Relaxed surfaces of TiVO4 (C2221)

Miller indices refer to the conventional cell with roughly a = 5.4 Å, b = 9.7 Å, c = 5.4 Å. A slab's termination, or an adsorbate's site, needn't be the most stable one. Unless it was free, the lattice is the bulk crystal's, which may come from another functional.

A (101) slab with O2H added as an adsorbate (HO34Ti8V8, net moment 7 μB), relaxed in r2SCAN+U with the first 12 atoms held:
51
Lattice="7.4945 0 0 0 9.6071 0 0 0 20.4659" pbc="T T F"
O 2.798 9.176 5.935
O 6.545 9.175 5.933
O 2.812 5.527 6.079
O 6.546 5.53 6.076
O 0.931 1.854 6.163
O 4.674 1.857 6.163
O 0.926 7.622 6.214
O 4.672 7.623 6.237
V 2.794 7.193 6.431
V 6.547 7.194 6.43
Ti 0.925 9.558 6.36
Ti 4.672 9.554 6.362
V 0.93 2.447 7.763
V 4.682 2.373 7.835
O 4.681 4.344 7.808
O 0.931 4.361 7.776
Ti 2.821 4.795 7.881
Ti 6.539 4.803 7.883
O 2.804 2.83 7.978
O 6.557 2.831 7.989
O 0.902 0.285 8.107
O 4.675 0.299 8.083
O 2.771 6.781 8.19
O 6.559 6.784 8.19
O 0.965 2.067 9.765
O 2.818 5.038 9.831
O 6.542 5.05 9.835
O 4.692 1.957 9.942
O 0.914 7.6 10.007
O 4.668 7.596 10
Ti 0.916 9.482 10.019
V 2.83 7.19 10.149
O 2.774 9.116 10.076
Ti 4.658 0.053 10.166
V 6.502 7.192 10.172
O 6.55 9.129 10.15
V 0.936 2.349 11.424
O 6.649 2.725 11.645
Ti 2.828 4.711 11.562
Ti 6.533 4.699 11.56
O 2.739 2.73 11.729
O 0.943 0.72 11.849
O 2.788 6.594 11.782
O 6.546 6.587 11.795
O 4.561 0.423 11.916
V 4.671 2.269 11.926
O 0.936 4.318 11.946
O 4.674 4.348 11.956
O 5.432 2.254 13.621
H 4.03 1.026 13.942
O 4.066 2.003 13.955

A (101) slab with O2H added as an adsorbate (HO34Ti8V8, net moment 7 μB), relaxed in r2SCAN+U with the first 12 atoms held:
51
Lattice="7.4945 0 0 0 9.6071 0 0 0 20.4659" pbc="T T F"
O 2.798 9.176 5.935
O 6.545 9.175 5.933
O 2.812 5.527 6.079
O 6.546 5.53 6.076
O 0.931 1.854 6.163
O 4.674 1.857 6.163
O 0.926 7.622 6.214
O 4.672 7.623 6.237
V 2.794 7.193 6.431
V 6.547 7.194 6.43
Ti 0.925 9.558 6.36
Ti 4.672 9.554 6.362
V 0.928 2.419 7.798
V 4.683 2.409 7.811
O 0.93 4.351 7.786
O 4.678 4.351 7.816
Ti 2.805 4.797 7.89
Ti 6.55 4.811 7.894
O 2.812 2.83 7.985
O 6.547 2.835 7.984
O 0.911 0.262 8.094
O 4.675 0.305 8.099
O 2.796 6.787 8.192
O 6.54 6.793 8.186
O 0.941 1.983 9.77
O 2.764 5.051 9.84
O 6.569 5.077 9.838
O 4.692 1.955 9.932
O 0.916 7.648 9.977
O 4.669 7.615 10.01
Ti 4.674 9.575 10.026
O 2.789 9.147 10.092
O 6.54 9.158 10.143
Ti 0.92 9.602 10.066
V 2.779 7.215 10.15
V 6.554 7.202 10.184
V 0.882 2.379 11.534
O 6.486 2.771 11.625
Ti 2.826 4.744 11.575
Ti 6.483 4.695 11.568
O 2.862 2.741 11.741
V 4.589 2.17 11.792
O 2.727 6.632 11.778
O 6.602 6.622 11.792
O 4.581 0.487 11.902
O 0.927 0.702 11.884
O 4.65 4.529 11.917
O 0.927 4.263 12.016
O 5.166 2.424 13.546
O 3.989 1.87 14.135
H 4.226 0.929 14.203

A (101) slab with O2H added as an adsorbate (HO34Ti8V8, net moment 7 μB), relaxed in r2SCAN+U with the first 12 atoms held:
51
Lattice="7.4945 0 0 0 9.6071 0 0 0 20.4659" pbc="T T F"
O 2.798 9.176 5.935
O 6.545 9.175 5.933
O 2.812 5.527 6.079
O 6.546 5.53 6.076
O 0.931 1.854 6.163
O 4.674 1.857 6.163
O 0.926 7.622 6.214
O 4.672 7.623 6.237
V 2.794 7.193 6.431
V 6.547 7.194 6.43
Ti 0.925 9.558 6.36
Ti 4.672 9.554 6.362
V 0.927 2.419 7.791
V 4.675 2.404 7.825
O 0.927 4.347 7.759
O 4.676 4.351 7.83
Ti 2.802 4.792 7.878
Ti 6.55 4.797 7.88
O 2.801 2.83 7.972
O 6.549 2.829 7.986
O 0.927 0.276 8.1
O 4.674 0.282 8.094
O 2.8 6.785 8.194
O 6.54 6.789 8.19
O 0.941 2 9.797
O 2.718 5.033 9.828
O 6.628 5.057 9.829
O 4.658 1.975 9.867
Ti 4.679 0 10.04
O 4.674 7.619 10.009
O 0.928 7.654 9.977
O 2.8 9.154 10.126
O 6.552 9.156 10.112
Ti 0.929 9.601 10.064
V 2.795 7.219 10.152
V 6.554 7.216 10.154
V 0.905 2.368 11.553
Ti 2.822 4.726 11.551
Ti 6.518 4.725 11.553
O 6.485 2.738 11.708
V 4.655 2.248 11.775
O 2.853 2.723 11.777
O 4.671 4.509 11.807
O 2.747 6.61 11.774
O 6.598 6.618 11.776
O 4.695 0.552 11.872
O 0.916 0.695 11.893
O 0.924 4.259 12.026
O 4.638 2.536 13.609
O 5.88 2.601 14.292
H 5.557 2.756 15.192

A (101) slab with O2H added as an adsorbate (HO34Ti8V8, net moment 7 μB), relaxed in r2SCAN+U with the first 12 atoms held:
51
Lattice="7.4945 0 0 0 9.6071 0 0 0 20.4659" pbc="T T F"
O 2.798 9.176 5.935
O 6.545 9.175 5.933
O 2.812 5.527 6.079
O 6.546 5.53 6.076
O 0.931 1.854 6.163
O 4.674 1.857 6.163
O 0.926 7.622 6.214
O 4.672 7.623 6.237
V 2.794 7.193 6.431
V 6.547 7.194 6.43
Ti 0.925 9.558 6.36
Ti 4.672 9.554 6.362
O 0.924 4.346 7.735
V 0.925 2.425 7.792
V 4.682 2.418 7.813
O 2.809 2.844 7.94
O 4.684 4.363 7.855
Ti 2.799 4.793 7.871
Ti 6.559 4.82 7.914
O 6.55 2.834 8.017
O 0.909 0.25 8.097
O 4.677 0.282 8.105
O 2.812 6.803 8.193
O 6.53 6.807 8.191
O 1.031 1.968 9.765
O 2.634 5.049 9.802
O 6.695 5.108 9.843
O 4.616 1.98 9.852
O 0.92 7.645 9.997
O 4.673 7.621 10.022
Ti 4.671 9.582 10.039
O 2.798 9.142 10.147
O 6.541 9.162 10.144
Ti 0.921 9.593 10.056
V 2.783 7.207 10.153
V 6.557 7.194 10.191
V 0.941 2.354 11.527
O 6.522 2.735 11.478
Ti 2.804 4.706 11.517
O 4.655 4.466 11.609
Ti 6.528 4.687 11.584
V 4.694 2.287 11.685
O 2.868 2.724 11.788
O 2.767 6.59 11.773
O 6.57 6.606 11.811
O 4.675 0.621 11.903
O 0.903 0.694 11.892
O 0.935 4.239 12.031
O 4.992 2.765 13.522
O 5.995 3.767 13.742
H 5.589 4.285 14.452

A (101) slab with O2H added as an adsorbate (HO34Ti8V8, net moment 7 μB), relaxed in r2SCAN+U with the first 12 atoms held:
51
Lattice="7.4945 0 0 0 9.6071 0 0 0 20.4659" pbc="T T F"
O 2.798 9.176 5.935
O 6.545 9.175 5.933
O 2.812 5.527 6.079
O 6.546 5.53 6.076
O 0.931 1.854 6.163
O 4.674 1.857 6.163
O 0.926 7.622 6.214
O 4.672 7.623 6.237
V 2.794 7.193 6.431
V 6.547 7.194 6.43
Ti 0.925 9.558 6.36
Ti 4.672 9.554 6.362
O 4.668 4.356 7.717
V 0.927 2.394 7.844
V 4.67 2.448 7.759
O 6.542 2.844 7.936
O 0.933 4.353 7.859
Ti 2.804 4.813 7.917
Ti 6.551 4.794 7.866
O 2.81 2.83 8.028
O 0.938 0.243 8.088
O 4.668 0.297 8.117
O 2.782 6.806 8.196
O 6.565 6.807 8.19
O 0.845 1.935 9.819
O 4.783 2.077 9.8
O 2.949 5.092 9.84
O 6.366 5.052 9.787
O 0.929 7.607 10.019
O 4.672 7.623 10.017
Ti 4.671 9.504 10.032
Ti 0.925 0.057 10.085
O 2.803 9.148 10.132
V 2.77 7.184 10.181
V 6.577 7.193 10.153
O 6.551 9.131 10.15
V 4.698 2.34 11.467
O 0.911 4.341 11.505
Ti 6.543 4.683 11.498
O 2.891 2.69 11.615
Ti 2.797 4.693 11.587
V 0.968 2.318 11.832
O 2.771 6.584 11.811
O 6.571 6.557 11.773
O 0.976 0.603 11.91
O 4.667 0.696 11.859
O 6.484 2.719 11.873
O 4.672 4.29 11.97
O 1.121 2.936 13.615
O 2.199 3.907 13.763
H 1.802 4.499 14.417

A (101) slab with O2H added as an adsorbate (HO34Ti8V8, net moment 7 μB), relaxed in r2SCAN+U with the first 12 atoms held:
51
Lattice="7.4945 0 0 0 9.6071 0 0 0 20.4659" pbc="T T F"
O 2.798 9.176 5.935
O 6.545 9.175 5.933
O 2.812 5.527 6.079
O 6.546 5.53 6.076
O 0.931 1.854 6.163
O 4.674 1.857 6.163
O 0.926 7.622 6.214
O 4.672 7.623 6.237
V 2.794 7.193 6.431
V 6.547 7.194 6.43
Ti 0.925 9.558 6.36
Ti 4.672 9.554 6.362
O 0.92 4.353 7.708
V 0.925 2.447 7.761
V 4.676 2.393 7.842
O 2.794 2.843 7.941
O 4.68 4.354 7.865
Ti 2.803 4.793 7.867
Ti 6.551 4.813 7.914
O 6.558 2.83 8.023
O 0.919 0.289 8.116
O 4.687 0.25 8.089
O 2.796 6.806 8.191
O 6.55 6.805 8.194
O 4.595 1.934 9.822
O 1.028 2.073 9.798
O 2.613 5.053 9.787
O 6.698 5.09 9.838
O 0.924 7.622 10.029
O 4.675 7.605 10.006
Ti 0.922 9.502 10.032
Ti 4.67 0.057 10.085
O 2.801 9.131 10.148
O 6.548 9.146 10.131
V 2.829 7.192 10.155
V 6.515 7.182 10.18
V 0.949 2.336 11.467
O 4.655 4.335 11.494
Ti 2.794 4.681 11.496
O 6.635 2.688 11.623
Ti 6.542 4.689 11.584
V 4.713 2.315 11.833
O 2.833 6.555 11.773
O 6.509 6.581 11.809
O 4.72 0.6 11.912
O 0.919 0.694 11.861
O 2.732 2.716 11.869
O 0.922 4.291 11.968
O 4.855 2.949 13.612
O 5.935 3.917 13.761
H 5.543 4.507 14.42
